Relaxed structures: Fm-3m BaF2(111) on R-3m Ca2PI(0001)

2 cells of BaF2(111) on 2 of Ca2PI(0001), with [10-1] along [11-20]; the film is strained by −1.5% and −1.5% in the plane and +1.4% along its normal. The learned potential PET-MAD placed the film on the substrate, for up to three pairs of terminations. DFT then relaxed up to 6 Å on each side of the interface, with the rest of the substrate held and the rest of the film rigid, and the same atoms of each slab alone.

The interface (12 Ba, 12 Ca, 24 F, 6 I and 6 P atoms), relaxed in r2SCAN+rVV10:
60
Lattice="-2.1445 3.7144 0 -6.4335 -3.7144 0 0 0 57.6" pbc="T T F"
I -2.27 1.164 6.883
Ca -2.283 3.631 8.93
Ca -4.184 0.055 9.109
P -6.433 -1.239 10.315
P -4.295 2.469 10.551
Ca -6.489 1.204 11.792
Ca -2.096 1.263 11.872
I -4.289 0 14.105
I 0 0 14.105
Ca -6.434 -1.238 16.388
Ca -2.145 -1.238 16.388
P -4.289 -2.476 17.795
P -2.145 1.238 17.795
Ca -4.289 0 19.202
Ca 0 0 19.202
I -6.434 -1.238 21.485
I -2.145 -1.238 21.485
Ca -2.182 1.218 23.733
Ca -4.251 -2.453 23.794
P -6.426 -3.708 25.061
P -4.299 -0.004 25.26
Ca -6.529 -1.292 26.494
Ca -2.032 -1.171 26.636
I -2.053 1.293 28.656
F -6.16 -1.077 30.86
F -1.99 -1.145 31.088
Ba -6.229 -3.593 31.786
Ba -4.084 0.122 31.888
F -4.125 -2.378 32.792
F -1.898 1.384 32.753
F -6.236 -3.598 34.464
F -4.081 0.123 34.506
Ba -4.093 -2.361 35.441
Ba -1.934 1.362 35.426
F -6.23 -1.118 36.358
F -1.941 -1.118 36.358
F -4.084 -2.355 38.117
F -1.939 1.36 38.117
Ba -6.23 -1.117 39.039
Ba -1.941 -1.117 39.039
F -6.23 -3.595 39.96
F -4.086 0.12 39.96
F -6.228 -1.117 41.719
F -1.939 -1.117 41.719
Ba -6.23 -3.593 42.641
Ba -4.085 0.121 42.641
F -4.086 -2.356 43.562
F -1.941 1.358 43.562
F -6.228 -3.593 45.321
F -4.084 0.122 45.321
Ba -4.089 -2.356 46.255
Ba -1.944 1.358 46.255
F -6.23 -1.117 47.193
F -1.941 -1.117 47.193
F -4.085 -2.359 48.913
F -1.941 1.356 48.913
Ba -6.232 -1.122 49.853
Ba -1.943 -1.122 49.853
F -6.23 -3.597 50.718
F -4.085 0.117 50.718

The strained slab of Fm-3m BaF2(111) alone (12 Ba and 24 F atoms), relaxed in r2SCAN+rVV10:
36
Lattice="-2.1445 3.7144 0 -6.4335 -3.7144 0 0 0 33.6" pbc="T T F"
F -6.228 -1.121 6.924
F -4.085 2.592 6.924
Ba -8.375 0.115 7.787
Ba -4.087 0.113 7.789
F -6.23 1.353 8.728
F -1.941 1.353 8.727
F -6.229 -3.595 10.445
F -4.083 0.119 10.444
Ba -6.23 1.354 11.384
Ba -1.941 1.354 11.384
F -6.229 -1.122 12.316
F -4.084 2.592 12.316
F -6.227 1.356 14.075
F -1.938 1.356 14.075
Ba -6.228 -1.121 14.997
Ba -4.084 2.594 14.997
F -8.373 0.116 15.918
F -4.084 0.116 15.918
F -6.227 -1.12 17.677
F -4.083 2.594 17.677
Ba -8.373 0.117 18.599
Ba -4.084 0.117 18.599
F -6.229 1.354 19.52
F -1.94 1.354 19.52
F -8.372 0.118 21.28
F -4.083 0.118 21.28
Ba -4.088 -2.36 22.213
Ba -1.943 1.355 22.213
F -6.228 -1.121 23.151
F -4.084 2.593 23.151
F -6.229 1.352 24.871
F -1.94 1.352 24.871
Ba -6.231 -1.126 25.812
Ba -4.087 2.588 25.812
F -8.373 0.114 26.676
F -4.084 0.114 26.676
